Relaxed crystal structures

Bi2Si2O7 (C2/m), relaxed in B3LYP:
{"group": "C2/m", "cell": {"a": 7.111, "b": 9.461, "c": 4.755, "beta": 100.54}, "sites": [["Bi", "4g", 0, 0.3103, 0], ["Si", "4i", 0.2153, 0, 0.4221], ["O", "2c", 0, 0, 0.5], ["O", "4i", 0.3693, 0, 0.7269], ["O", "8j", 0.2446, 0.1428, 0.2438]]}

Bi7AlSi8O28 (P1), relaxed in B3LYP:
{"group": "P1", "cell": {"a": 10.445, "b": 9.262, "c": 7.145, "alpha": 84.35, "beta": 118.44, "gamma": 89.44}, "sites": [["Al", "1a", 0.236, 0.0642, 0.4327], ["Bi", "1a", 0.7743, 0.0506, 0.0021], ["Bi", "1a", 0.7388, 0.9449, 0.4845], ["Bi", "1a", 0.2155, 0.9619, 0.9098], ["Bi", "1a", 0.7299, 0.556, 0.5145], ["Bi", "1a", 0.2695, 0.5657, 0.0283], ["Bi", "1a", 0.2467, 0.4315, 0.5186], ["Bi", "1a", 0.7429, 0.4408, 1.0243], ["Si", "1a", 0.0461, 0.2649, 0.0047], ["Si", "1a", 0.9754, 0.2377, 0.5106], ["Si", "1a", 0.9584, 0.7425, 0.9877], ["Si", "1a", 0.0508, 0.766, 0.4891], ["Si", "1a", 0.5351, 0.758, 0.0046], ["Si", "1a", 0.4367, 0.7565, 0.5096], ["Si", "1a", 0.4659, 0.2268, 1.0034], ["Si", "1a", 0.5256, 0.2353, 0.495], ["O", "1a", 0.0011, 0.7597, 0.2355], ["O", "1a", 0.0278, 0.253, 0.7643], ["O", "1a", 0.4998, 0.2213, 0.2527], ["O", "1a", 0.4923, 0.717, 0.7669], ["O", "1a", 0.1254, 0.1102, 0.1471], ["O", "1a", 0.8743, 0.1041, 0.4313], ["O", "1a", 0.8683, 0.894, 0.8416], ["O", "1a", 0.1483, 0.9134, 0.562], ["O", "1a", 0.6141, 0.6054, 0.1623], ["O", "1a", 0.3387, 0.6252, 0.3867], ["O", "1a", 0.3773, 0.3803, 0.8687], ["O", "1a", 0.5839, 0.3952, 0.5587], ["O", "1a", 0.1245, 0.2078, 0.4957], ["O", "1a", 0.8827, 0.2801, -0.0193], ["O", "1a", 0.901, 0.7748, 0.5079], ["O", "1a", 0.107, 0.7325, 0.9684], ["O", "1a", 0.5898, 0.7416, 0.4932], ["O", "1a", 0.3829, 0.7872, 0.0146], ["O", "1a", 0.372, 0.2118, 0.499], ["O", "1a", 0.6234, 0.2243, 1.0067], ["O", "1a", 0.1379, 0.4023, 0.1053], ["O", "1a", 0.8885, 0.3923, 0.3701], ["O", "1a", 0.8591, 0.6061, 0.9061], ["O", "1a", 0.1508, 0.6191, 0.6358], ["O", "1a", 0.6405, 0.8895, 0.0766], ["O", "1a", 0.3541, 0.9172, 0.4238], ["O", "1a", 0.378, 0.0896, 0.9002], ["O", "1a", 0.6471, 0.1054, 0.654]]}

Bi2Si2O7 (P-1), no spin, relaxed in B3LYP:
{"group": "P-1", "cell": {"a": 4.754, "b": 5.542, "c": 6.455, "alpha": 106.58, "beta": 103.04, "gamma": 92.09}, "sites": [["Bi", "2i", 0.4816, 0.6815, 0.2965], ["Si", "2i", 0.0804, 0.8101, 0.7811], ["O", "1a", 0, 0, 0], ["O", "2i", 0.2242, 0.337, 0.3919], ["O", "2i", 0.2612, 0.964, 0.6674], ["O", "2i", 0.2671, 0.5989, 0.871]]}

Bi5GaSi6O21 (C2), relaxed in B3LYP:
{"group": "C2", "cell": {"a": 12.699, "b": 9.135, "c": 7.714, "beta": 96.58}, "sites": [["Ga", "2a", 0, 0.3037, 0], ["Bi", "2a", 0, 0.6798, 0], ["Bi", "4c", 0.3411, 0.313, 0.3399], ["Bi", "4c", 0.3311, 0.7009, 0.327], ["Si", "4c", 0.0777, 0.0079, 0.2665], ["Si", "4c", 0.4037, 1.0013, 0.6253], ["Si", "4c", 0.7253, 0.9843, 0.958], ["O", "4c", 0.1836, -0.0406, 0.1742], ["O", "2b", 0, 0.5205, 0.5], ["O", "4c", 0.1174, 0.0179, 0.4785], ["O", "4c", 0.4571, 0.9839, 0.8269], ["O", "4c", 0.7846, 0.9926, 0.1581], ["O", "4c", 0.0222, 0.1588, 0.1915], ["O", "4c", 0.9967, 0.869, 0.2409], ["O", "4c", 0.3337, 0.1522, 0.6065], ["O", "4c", 0.3308, 0.8611, 0.5621], ["O", "4c", 0.6657, 0.1382, 0.9083], ["O", "4c", 0.647, 0.842, 0.9365]]}

Bi7AlSi8O28 (C2), relaxed in B3LYP:
{"group": "C2", "cell": {"a": 12.725, "b": 9.149, "c": 10.696, "beta": 106.57}, "sites": [["Al", "2a", 0, 0.2983, 0], ["Bi", "2a", 0, 0.677, 0], ["Bi", "2b", 0, 0.825, 0.5], ["Bi", "2b", 0, 0.2063, 0.5], ["Bi", "4c", 0.7446, 0.3053, 0.2492], ["Bi", "4c", 0.7532, 0.695, 0.2418], ["Si", "4c", 0.986, 0.0032, 0.1951], ["Si", "4c", 0.7502, 0.0077, 0.4659], ["Si", "4c", 0.5039, 0.9993, 0.7219], ["Si", "4c", 0.2672, 0.978, 0.9684], ["O", "4c", 0.8563, 0.95, 0.131], ["O", "4c", 0.6222, 0.0116, 0.3752], ["O", "4c", 0.0009, 0.0099, 0.3552], ["O", "4c", 0.017, 0.1563, 0.1364], ["O", "4c", 0.0618, 0.8677, 0.173], ["O", "4c", 0.7518, 0.004, 0.6199], ["O", "4c", 0.8106, 0.1561, 0.4419], ["O", "4c", 0.8112, 0.8637, 0.4299], ["O", "4c", 0.4995, 0.9779, 0.8715], ["O", "4c", 0.5662, 0.1526, 0.7036], ["O", "4c", 0.564, 0.8612, 0.6775], ["O", "4c", 0.2561, 0.9938, 0.1169], ["O", "4c", 0.3135, 0.1317, 0.932], ["O", "4c", 0.342, 0.8363, 0.9549]]}

Bi5AlTiSi5O21 (P1), relaxed in B3LYP:
{"group": "P1", "cell": {"a": 7.815, "b": 7.946, "c": 7.815, "alpha": 83.61, "beta": 95.92, "gamma": 109.45}, "sites": [["Ti", "1a", 0.3014, 0.308, 0.9983], ["Bi", "1a", 0.6809, 0.675, 0], ["Bi", "1a", 0.6554, 0.9664, 0.3263], ["Bi", "1a", 0.9681, 0.6605, 0.6608], ["Bi", "1a", 0.0246, 0.3774, 0.3496], ["Bi", "1a", 0.3881, 0.0223, 0.6558], ["Si", "1a", 0.0932, 0.9269, 0.2631], ["Si", "1a", 0.9193, 0.092, 0.7403], ["Al", "1a", 0.3953, 0.5906, 0.626], ["Si", "1a", 0.5872, 0.3944, 0.3754], ["Si", "1a", 0.7044, 0.2619, 0.9559], ["Si", "1a", 0.259, 0.7074, 0.0417], ["O", "1a", 0.1463, 0.772, 0.1749], ["O", "1a", 0.7559, 0.1464, 0.8171], ["O", "1a", 0.4978, 0.4892, 0.4973], ["O", "1a", 0.146, 0.9056, 0.4731], ["O", "1a", 0.9024, 0.1369, 0.5287], ["O", "1a", 0.4385, 0.5244, 0.8432], ["O", "1a", 0.5248, 0.4339, 0.1738], ["O", "1a", 0.7745, 0.2064, 0.1511], ["O", "1a", 0.2049, 0.7685, 0.8419], ["O", "1a", 0.195, 0.128, 0.1775], ["O", "1a", 0.1196, 0.2058, 0.8266], ["O", "1a", 0.8734, 0.8739, 0.2401], ["O", "1a", 0.8766, 0.8788, 0.779], ["O", "1a", 0.4926, 0.8259, 0.5937], ["O", "1a", 0.8105, 0.4798, 0.3993], ["O", "1a", 0.1593, 0.5308, 0.5693], ["O", "1a", 0.5294, 0.1788, 0.4266], ["O", "1a", 0.8046, 0.4738, 0.9038], ["O", "1a", 0.4758, 0.8054, 0.0876], ["O", "1a", 0.4822, 0.2051, 0.9379], ["O", "1a", 0.2011, 0.489, 0.0717]]}

Bi5AlTiSi5O21 (P1), no spin, relaxed in B3LYP:
{"group": "P1", "cell": {"a": 7.973, "b": 7.806, "c": 7.816, "alpha": 83.98, "beta": 96.09, "gamma": 109.33}, "sites": [["Ti", "1a", 0.2939, 0.2962, 0.9964], ["Bi", "1a", 0.6745, 0.6825, -0.0039], ["Bi", "1a", 0.6723, 0.9713, 0.3337], ["Bi", "1a", 0.9635, 0.6507, 0.6822], ["Bi", "1a", 0.0202, 0.3864, 0.3341], ["Bi", "1a", 0.3823, 0.0211, 0.6558], ["Si", "1a", 0.0936, 0.9239, 0.2671], ["Al", "1a", 0.9157, 0.0864, 0.7291], ["Si", "1a", 0.4008, 0.5855, 0.6207], ["Si", "1a", 0.5945, 0.4008, 0.3753], ["Si", "1a", 0.6959, 0.2541, 0.9538], ["Si", "1a", 0.264, 0.7115, 0.0427], ["O", "1a", 0.1503, 0.7669, 0.1809], ["O", "1a", 0.7425, 0.138, 0.8151], ["O", "1a", 0.5143, 0.5038, 0.5051], ["O", "1a", 0.1415, 0.9017, 0.4771], ["O", "1a", 0.9022, 0.143, 0.502], ["O", "1a", 0.4383, 0.5266, 0.8241], ["O", "1a", 0.5294, 0.445, 0.1768], ["O", "1a", 0.7682, 0.203, 0.1502], ["O", "1a", 0.2049, 0.7795, 0.8469], ["O", "1a", 0.1967, 0.1284, 0.1844], ["O", "1a", 0.1295, 0.1939, 0.8314], ["O", "1a", 0.8787, 0.8739, 0.2312], ["O", "1a", 0.8581, 0.8476, 0.7529], ["O", "1a", 0.4782, 0.8084, 0.5937], ["O", "1a", 0.812, 0.487, 0.403], ["O", "1a", 0.1906, 0.5124, 0.5611], ["O", "1a", 0.5312, 0.1825, 0.4293], ["O", "1a", 0.7967, 0.472, 0.9101], ["O", "1a", 0.4753, 0.8097, 0.085], ["O", "1a", 0.4785, 0.2031, 0.939], ["O", "1a", 0.2062, 0.4893, 0.0599]]}

Bi7AlGeSi7O28 (P1), relaxed in B3LYP:
{"group": "P1", "cell": {"a": 9.456, "b": 9.221, "c": 7.702, "alpha": 87.86, "beta": 114.34, "gamma": 95.49}, "sites": [["Ge", "1a", 0.0404, 0.3165, -0.0009], ["Bi", "1a", -0.0164, 0.693, 0.0167], ["Bi", "1a", 0.4911, 0.3012, 0.464], ["Bi", "1a", 0.5111, 0.6897, 0.5228], ["Bi", "1a", 0.7572, 0.8161, 0.2918], ["Bi", "1a", 0.2284, 0.8013, 0.7249], ["Bi", "1a", 0.7641, 0.2079, 0.2618], ["Bi", "1a", 0.2691, 0.1936, 0.7468], ["Al", "1a", 0.8589, 0.4893, 0.5865], ["Si", "1a", 0.1425, 0.4824, 0.4273], ["Si", "1a", 0.1192, 0.023, 0.2861], ["Si", "1a", 0.8851, 0.0125, 0.7225], ["Si", "1a", 0.5875, 0.0009, 0.8279], ["Si", "1a", 0.4102, -0.0094, 0.1734], ["Si", "1a", 0.3468, 0.5139, 0.0585], ["Si", "1a", 0.6288, 0.493, 0.9251], ["O", "1a", 0.2804, 1.0003, 0.2624], ["O", "1a", 0.7175, 0.9959, 0.7403], ["O", "1a", 0.4714, 0.5026, -0.0349], ["O", "1a", 0.0052, 0.4885, 0.5007], ["O", "1a", 0.1664, 0.0369, 0.5162], ["O", "1a", 0.838, -0.0008, 0.4922], ["O", "1a", 0.041, 0.1689, 0.1688], ["O", "1a", 0.9833, 0.1718, 0.801], ["O", "1a", 0.9991, 0.8763, 0.2235], ["O", "1a", -0.0125, 0.8779, 0.8235], ["O", "1a", 0.6751, 0.0079, 0.0579], ["O", "1a", 0.32, -0.0234, 0.9429], ["O", "1a", 0.4911, 0.1436, 0.736], ["O", "1a", 0.5177, 0.1463, 0.2277], ["O", "1a", 0.4693, 0.8509, 0.7537], ["O", "1a", 0.5125, 0.8534, 0.2694], ["O", "1a", 0.4362, 0.519, 0.2909], ["O", "1a", 0.5694, 0.4807, 0.6927], ["O", "1a", 0.2484, 0.6516, 0.9666], ["O", "1a", 0.7412, 0.645, -0.0074], ["O", "1a", 0.2362, 0.3578, 0.013], ["O", "1a", 0.7098, 0.3514, 1.0263], ["O", "1a", 0.9341, 0.4542, 0.836], ["O", "1a", 0.0665, 0.4574, 0.1948], ["O", "1a", 0.7691, 0.6551, 0.5291], ["O", "1a", 0.2516, 0.6381, 0.4829], ["O", "1a", 0.7192, 0.3455, 0.4708], ["O", "1a", 0.251, 0.3505, 0.523]]}

Bi5GaGeSi5O21 (P1), relaxed in B3LYP:
{"group": "P1", "cell": {"a": 7.792, "b": 7.937, "c": 7.736, "alpha": 84.43, "beta": 95.04, "gamma": 108.81}, "sites": [["Ga", "1a", 0.3039, 0.3015, 1.0009], ["Bi", "1a", 0.6839, 0.6759, 0.0121], ["Bi", "1a", 0.6529, 0.9745, 0.3398], ["Bi", "1a", 0.9642, 0.6562, 0.6559], ["Bi", "1a", 0.0326, 0.3624, 0.3259], ["Bi", "1a", 0.3675, 0.0327, 0.6756], ["Si", "1a", 0.0869, 0.9303, 0.2648], ["Si", "1a", 0.9281, 0.0833, 0.7355], ["Ge", "1a", 0.4033, 0.5998, 0.6305], ["Si", "1a", 0.601, 0.4017, 0.3756], ["Si", "1a", 0.711, 0.2597, 0.9564], ["Si", "1a", 0.2564, 0.7064, 0.0399], ["O", "1a", 0.143, 0.7814, 0.167], ["O", "1a", 0.7756, 0.1439, 0.8258], ["O", "1a", 0.5376, 0.5247, 0.5008], ["O", "1a", 0.1394, 0.9007, 0.4752], ["O", "1a", 0.895, 0.1251, 0.5227], ["O", "1a", 0.4423, 0.5211, 0.8441], ["O", "1a", 0.5241, 0.4349, 0.1768], ["O", "1a", 0.779, 0.2095, 0.1563], ["O", "1a", 0.2068, 0.7665, 0.8367], ["O", "1a", 0.1802, 0.1349, 0.1884], ["O", "1a", 0.1367, 0.1838, 0.8055], ["O", "1a", 0.8651, 0.8723, 0.2458], ["O", "1a", 0.8752, 0.8672, 0.7704], ["O", "1a", 0.4965, 0.8338, 0.6088], ["O", "1a", 0.8231, 0.4809, 0.3861], ["O", "1a", 0.1754, 0.5298, 0.5589], ["O", "1a", 0.531, 0.1925, 0.4435], ["O", "1a", 0.8042, 0.4707, 0.904], ["O", "1a", 0.4719, 0.7976, 0.088], ["O", "1a", 0.489, 0.1936, 0.9374], ["O", "1a", 0.1896, 0.4884, 0.0694]]}

Bi5TiSi5BO21 (P1), relaxed in B3LYP:
{"group": "P1", "cell": {"a": 7.831, "b": 7.743, "c": 7.702, "alpha": 83.58, "beta": 96.59, "gamma": 108.52}, "sites": [["Ti", "1a", 0.3033, 0.3041, 0.9927], ["Bi", "1a", 0.6657, 0.6755, -0.0295], ["Bi", "1a", 0.6618, 0.9578, 0.3311], ["Bi", "1a", 0.9826, 0.6523, 0.6681], ["Bi", "1a", 0.0304, 0.3891, 0.3458], ["Bi", "1a", 0.3918, 0.0105, 0.6568], ["Si", "1a", 0.0904, 0.9247, 0.2644], ["Si", "1a", 0.9232, 0.088, 0.734], ["B", "1a", 0.3957, 0.5849, 0.62], ["Si", "1a", 0.5839, 0.4047, 0.3802], ["Si", "1a", 0.7058, 0.2555, 0.9587], ["Si", "1a", 0.2633, 0.7109, 0.0482], ["O", "1a", 0.1467, 0.7601, 0.1888], ["O", "1a", 0.7601, 0.1373, 0.819], ["O", "1a", 0.4894, 0.5026, 0.5008], ["O", "1a", 0.1395, 0.9053, 0.4787], ["O", "1a", 0.9079, 0.1458, 0.5231], ["O", "1a", 0.4271, 0.5176, 0.8085], ["O", "1a", 0.5268, 0.4419, 0.1699], ["O", "1a", 0.7763, 0.2, 0.1566], ["O", "1a", 0.2068, 0.7848, 0.8517], ["O", "1a", 0.1971, 0.1262, 0.1771], ["O", "1a", 0.121, 0.1947, 0.825], ["O", "1a", 0.8734, 0.8718, 0.2278], ["O", "1a", 0.8758, 0.8685, 0.758], ["O", "1a", 0.4806, 0.788, 0.6028], ["O", "1a", 0.8079, 0.4868, 0.4084], ["O", "1a", 0.1982, 0.5334, 0.5697], ["O", "1a", 0.5291, 0.1827, 0.4282], ["O", "1a", 0.8031, 0.4715, 0.9085], ["O", "1a", 0.4767, 0.8107, 0.0946], ["O", "1a", 0.4855, 0.1999, 0.9373], ["O", "1a", 0.2065, 0.4884, 0.0624]]}

Bi5AlTiSi5O21 (P1), relaxed in B3LYP:
{"group": "P1", "cell": {"a": 7.113, "b": 6.956, "c": 9.283, "alpha": 85.73, "beta": 83.73, "gamma": 97.58}, "sites": [["Ti", "1a", 0.3078, 0.3283, -0.0181], ["Bi", "1a", 0.7232, 0.7085, 0.0093], ["Bi", "1a", 0.5691, 0.9686, 0.6604], ["Bi", "1a", 0.9424, 0.6532, 0.3475], ["Bi", "1a", -0.0166, 0.3505, 0.6819], ["Bi", "1a", 0.3759, 0.0148, 0.2764], ["Al", "1a", 0.2097, 0.7897, 0.9933], ["Si", "1a", 0.8271, 0.234, 0.0637], ["Si", "1a", 0.5108, 0.4478, 0.6364], ["Si", "1a", 0.4051, 0.5116, 0.3085], ["Si", "1a", 0.9053, 0.1455, 0.3701], ["Si", "1a", 0.1044, 0.8749, 0.6579], ["O", "1a", 0.3155, 0.02, 0.045], ["O", "1a", 0.35, 0.5906, 0.9937], ["O", "1a", 0.989, 0.7048, 0.0996], ["O", "1a", 0.1655, 0.8145, 0.8151], ["O", "1a", 0.0518, 0.2793, 0.983], ["O", "1a", 0.7006, 0.3769, -0.0154], ["O", "1a", 0.7297, 0.0131, 1.0726], ["O", "1a", 0.8513, 0.282, 0.2322], ["O", "1a", 0.6879, 0.3224, 0.6354], ["O", "1a", 0.2536, 0.6699, 0.3019], ["O", "1a", 0.5836, 0.668, 0.6563], ["O", "1a", 0.6084, 0.6341, 0.2349], ["O", "1a", 0.3552, 0.3398, 0.7734], ["O", "1a", 0.3454, 0.3269, 0.2137], ["O", "1a", 0.4235, 0.433, 0.478], ["O", "1a", 0.0507, 0.9877, 0.3267], ["O", "1a", 0.9421, 0.02, 0.6773], ["O", "1a", 1.0118, 0.3207, 0.4531], ["O", "1a", 0.3039, 0.9762, 0.5569], ["O", "1a", 0.7052, 0.0169, 0.4424], ["O", "1a", 0.0202, 0.6776, 0.5876]]}

Bi5GaSi6O21 (P1), relaxed in B3LYP:
{"group": "P1", "cell": {"a": 7.495, "b": 8.77, "c": 7.573, "alpha": 80.38, "beta": 93.8, "gamma": 109.34}, "sites": [["Ga", "1a", 0.3705, 0.3204, 1.0197], ["Bi", "1a", 0.7037, 0.7056, 0.0314], ["Bi", "1a", 0.633, 0.9711, 0.3444], ["Bi", "1a", 0.9753, 0.6489, 0.6446], ["Bi", "1a", 0.0307, 0.365, 0.3383], ["Bi", "1a", 0.3442, 0.0457, 0.6865], ["Si", "1a", 0.1012, 0.977, 0.2486], ["Si", "1a", 0.914, 0.0682, 0.7285], ["Si", "1a", 0.4026, 0.5725, 0.6354], ["Si", "1a", 0.5824, 0.384, 0.3989], ["Si", "1a", 0.7476, 0.2781, 0.9455], ["Si", "1a", 0.2545, 0.7467, 0.0459], ["O", "1a", 0.1952, 0.8805, 0.1355], ["O", "1a", 0.8097, 0.164, 0.8299], ["O", "1a", 0.4779, 0.4516, 0.5367], ["O", "1a", 0.1592, 0.9397, 0.4593], ["O", "1a", 0.8533, 0.0898, 0.5172], ["O", "1a", 0.4227, 0.5183, 0.8537], ["O", "1a", 0.5115, 0.4367, 0.1975], ["O", "1a", 0.8034, 0.2407, 0.1561], ["O", "1a", 0.1982, 0.7717, 0.833], ["O", "1a", 0.1727, 0.1717, 0.1604], ["O", "1a", 0.1427, 0.1556, 0.74], ["O", "1a", 0.867, 0.8946, 0.231], ["O", "1a", 0.8521, 0.876, 0.8091], ["O", "1a", 0.5264, 0.7598, 0.5668], ["O", "1a", 0.8127, 0.4681, 0.4136], ["O", "1a", 0.1776, 0.5378, 0.5815], ["O", "1a", 0.5188, 0.1878, 0.4481], ["O", "1a", 0.8316, 0.4702, 0.8659], ["O", "1a", 0.486, 0.8037, 0.0693], ["O", "1a", 0.5146, 0.2149, 0.9323], ["O", "1a", 0.1465, 0.5653, 0.137]]}

Bi5GaSi6O21 (P1), relaxed in B3LYP:
{"group": "P1", "cell": {"a": 7.643, "b": 8.778, "c": 7.626, "alpha": 79.45, "beta": 93.23, "gamma": 109.61}, "sites": [["Si", "1a", 0.3755, 0.3254, 0.025], ["Bi", "1a", 0.7111, 0.7234, 0.0333], ["Bi", "1a", 0.6185, 0.9649, 0.3423], ["Bi", "1a", 0.9616, 0.6586, 0.6292], ["Bi", "1a", 0.0114, 0.3807, 0.3223], ["Bi", "1a", 0.3095, 0.0726, 0.6617], ["Si", "1a", 0.1073, 0.9916, 0.223], ["Si", "1a", 0.8802, 0.0769, 0.7152], ["Ga", "1a", 0.3748, 0.5488, 0.6288], ["Si", "1a", 0.5649, 0.3621, 0.3853], ["Si", "1a", 0.7319, 0.2881, 0.9344], ["Si", "1a", 0.2495, 0.7604, 0.0255], ["O", "1a", 0.2164, 0.9035, 0.1198], ["O", "1a", 0.7664, 0.1695, 0.8083], ["O", "1a", 0.4378, 0.3893, 0.5329], ["O", "1a", 0.1462, 0.9633, 0.4369], ["O", "1a", 0.8331, 0.0933, 0.5037], ["O", "1a", 0.362, 0.4739, 0.874], ["O", "1a", 0.4924, 0.4205, 0.1849], ["O", "1a", 0.805, 0.2521, 0.1342], ["O", "1a", 0.1909, 0.7923, 0.813], ["O", "1a", 0.1886, 0.1885, 0.127], ["O", "1a", 0.1018, 0.1637, 0.7284], ["O", "1a", 0.8811, 0.9102, 0.1968], ["O", "1a", 0.8232, 0.8836, 0.8016], ["O", "1a", 0.5398, 0.7486, 0.5392], ["O", "1a", 0.7854, 0.4661, 0.3951], ["O", "1a", 0.1361, 0.5398, 0.5559], ["O", "1a", 0.5135, 0.1649, 0.4178], ["O", "1a", 0.8054, 0.4804, 0.845], ["O", "1a", 0.4731, 0.795, 0.0491], ["O", "1a", 0.5003, 0.2305, 0.9496], ["O", "1a", 0.1125, 0.5883, 0.1208]]}
